Relaxed structures: KMg4Sb3

Biaxial strain was applied to KMg4Sb3 in the (0001) plane. Positive strain is tensile. Indices refer to the conventional cell of the ordered crystal (R-3m). The atoms and the rest of the lattice relaxed, so that the only stress is the imposed one.

KMg4Sb3 (R-3m), relaxed in optB88-vdW (VASP):
{"group": "R-3m", "cell": {"a": 4.743, "c": 37.564}, "sites": [["K", "3a", 0, 0, 0], ["Mg", "6c", 0, 0, 0.1983], ["Mg", "6c", 0, 0, 0.4131], ["Sb", "3b", 0, 0, 0.5], ["Sb", "6c", 0, 0, 0.2718]]}

KMg4Sb3 (R-3m), relaxed in WC (SIESTA):
{"group": "R-3m", "cell": {"a": 4.738, "c": 37.33}, "sites": [["K", "3a", 0, 0, 0], ["Mg", "6c", 0, 0, 0.1986], ["Mg", "6c", 0, 0, 0.4135], ["Sb", "3b", 0, 0, 0.5], ["Sb", "6c", 0, 0, 0.2726]]}

KMg4Sb3 (R-3m), +1% biaxial strain in the (0001) plane, relaxed in HSE06 (our DFT code):
{"group": "R-3m", "cell": {"a": 4.775, "c": 37.696}, "sites": [["K", "3a", 0, 0, 0], ["Mg", "6c", 0, 0, 0.1976], ["Mg", "6c", 0, 0, 0.4138], ["Sb", "3b", 0, 0, 0.5], ["Sb", "6c", 0, 0, 0.2703]]}

KMg4Sb3 (R-3m), +1% biaxial strain in the (0001) plane, relaxed in PBEsol (our DFT code):
{"group": "R-3m", "cell": {"a": 4.758, "c": 37.12}, "sites": [["K", "3a", 0, 0, 0], ["Mg", "6c", 0, 0, 0.198], ["Mg", "6c", 0, 0, 0.4135], ["Sb", "3b", 0, 0, 0.5], ["Sb", "6c", 0, 0, 0.2718]]}

KMg4Sb3 (R-3m), +1% biaxial strain in the (0001) plane, relaxed in r2SCAN (our DFT code):
{"group": "R-3m", "cell": {"a": 4.777, "c": 37.545}, "sites": [["K", "3a", 0, 0, 0], ["Mg", "6c", 0, 0, 0.1977], ["Mg", "6c", 0, 0, 0.4135], ["Sb", "3b", 0, 0, 0.5], ["Sb", "6c", 0, 0, 0.2706]]}

KMg4Sb3 (R-3m), +1% biaxial strain in the (0001) plane, relaxed in WC (SIESTA):
{"group": "R-3m", "cell": {"a": 4.785, "c": 37.079}, "sites": [["K", "3a", 0, 0, 0], ["Mg", "6c", 0, 0, 0.1984], ["Mg", "6c", 0, 0, 0.4131], ["Sb", "3b", 0, 0, 0.5], ["Sb", "6c", 0, 0, 0.2728]]}

KMg4Sb3 (R-3m), +2% biaxial strain in the (0001) plane, relaxed in HSE06 (our DFT code):
{"group": "R-3m", "cell": {"a": 4.822, "c": 37.487}, "sites": [["K", "3a", 0, 0, 0], ["Mg", "6c", 0, 0, 0.1974], ["Mg", "6c", 0, 0, 0.4135], ["Sb", "3b", 0, 0, 0.5], ["Sb", "6c", 0, 0, 0.2704]]}

KMg4Sb3 (R-3m), +2% biaxial strain in the (0001) plane, relaxed in PBEsol (our DFT code):
{"group": "R-3m", "cell": {"a": 4.805, "c": 36.884}, "sites": [["K", "3a", 0, 0, 0], ["Mg", "6c", 0, 0, 0.1978], ["Mg", "6c", 0, 0, 0.4131], ["Sb", "3b", 0, 0, 0.5], ["Sb", "6c", 0, 0, 0.2719]]}

KMg4Sb3 (R-3m), +2% biaxial strain in the (0001) plane, relaxed in r2SCAN (our DFT code):
{"group": "R-3m", "cell": {"a": 4.825, "c": 37.334}, "sites": [["K", "3a", 0, 0, 0], ["Mg", "6c", 0, 0, 0.1975], ["Mg", "6c", 0, 0, 0.4133], ["Sb", "3b", 0, 0, 0.5], ["Sb", "6c", 0, 0, 0.2708]]}

KMg4Sb3 (R-3m), +2% biaxial strain in the (0001) plane, relaxed in WC (SIESTA):
{"group": "R-3m", "cell": {"a": 4.832, "c": 36.82}, "sites": [["K", "3a", 0, 0, 0], ["Mg", "6c", 0, 0, 0.1982], ["Mg", "6c", 0, 0, 0.4128], ["Sb", "3b", 0, 0, 0.5], ["Sb", "6c", 0, 0, 0.273]]}

KMg4Sb3 (R-3m), +3% biaxial strain in the (0001) plane, relaxed in HSE06 (our DFT code):
{"group": "R-3m", "cell": {"a": 4.869, "c": 37.273}, "sites": [["K", "3a", 0, 0, 0], ["Mg", "6c", 0, 0, 0.1972], ["Mg", "6c", 0, 0, 0.4133], ["Sb", "3b", 0, 0, 0.5], ["Sb", "6c", 0, 0, 0.2705]]}

KMg4Sb3 (R-3m), +3% biaxial strain in the (0001) plane, relaxed in PBEsol (our DFT code):
{"group": "R-3m", "cell": {"a": 4.852, "c": 36.638}, "sites": [["K", "3a", 0, 0, 0], ["Mg", "6c", 0, 0, 0.1975], ["Mg", "6c", 0, 0, 0.4128], ["Sb", "3b", 0, 0, 0.5], ["Sb", "6c", 0, 0, 0.2721]]}

KMg4Sb3 (R-3m), +3% biaxial strain in the (0001) plane, relaxed in r2SCAN (our DFT code):
{"group": "R-3m", "cell": {"a": 4.872, "c": 37.122}, "sites": [["K", "3a", 0, 0, 0], ["Mg", "6c", 0, 0, 0.1973], ["Mg", "6c", 0, 0, 0.4131], ["Sb", "3b", 0, 0, 0.5], ["Sb", "6c", 0, 0, 0.2709]]}

KMg4Sb3 (R-3m), +3% biaxial strain in the (0001) plane, relaxed in optB88-vdW (VASP):
{"group": "R-3m", "cell": {"a": 4.885, "c": 36.868}, "sites": [["K", "3a", 0, 0, 0], ["Mg", "6c", 0, 0, 0.1977], ["Mg", "6c", 0, 0, 0.4121], ["Sb", "3b", 0, 0, 0.5], ["Sb", "6c", 0, 0, 0.2723]]}

KMg4Sb3 (R-3m), +3% biaxial strain in the (0001) plane, relaxed in WC (SIESTA):
{"group": "R-3m", "cell": {"a": 4.88, "c": 36.537}, "sites": [["K", "3a", 0, 0, 0], ["Mg", "6c", 0, 0, 0.198], ["Mg", "6c", 0, 0, 0.4123], ["Sb", "3b", 0, 0, 0.5], ["Sb", "6c", 0, 0, 0.2733]]}

KMg4Sb3 (R-3m), +3% biaxial strain in the (0001) plane, other dimensions held, relaxed in HSE06 (our DFT code):
{"group": "R-3m", "cell": {"a": 4.869, "c": 37.9}, "sites": [["K", "3a", 0, 0, 0], ["Mg", "6c", 0, 0, 0.1971], ["Mg", "6c", 0, 0, 0.414], ["Sb", "3b", 0, 0, 0.5], ["Sb", "6c", 0, 0, 0.2695]]}

KMg4Sb3 (R-3m), +3% biaxial strain in the (0001) plane, other dimensions held, relaxed in PBEsol (our DFT code):
{"group": "R-3m", "cell": {"a": 4.852, "c": 37.348}, "sites": [["K", "3a", 0, 0, 0], ["Mg", "6c", 0, 0, 0.1974], ["Mg", "6c", 0, 0, 0.4137], ["Sb", "3b", 0, 0, 0.5], ["Sb", "6c", 0, 0, 0.2709]]}

KMg4Sb3 (R-3m), +3% biaxial strain in the (0001) plane, other dimensions held, relaxed in r2SCAN (our DFT code):
{"group": "R-3m", "cell": {"a": 4.872, "c": 37.748}, "sites": [["K", "3a", 0, 0, 0], ["Mg", "6c", 0, 0, 0.1972], ["Mg", "6c", 0, 0, 0.4137], ["Sb", "3b", 0, 0, 0.5], ["Sb", "6c", 0, 0, 0.2699]]}

KMg4Sb3 (R-3m), +3% biaxial strain in the (0001) plane, other dimensions held, relaxed in WC (SIESTA):
{"group": "R-3m", "cell": {"a": 4.88, "c": 37.322}, "sites": [["K", "3a", 0, 0, 0], ["Mg", "6c", 0, 0, 0.1979], ["Mg", "6c", 0, 0, 0.4133], ["Sb", "3b", 0, 0, 0.5], ["Sb", "6c", 0, 0, 0.2719]]}
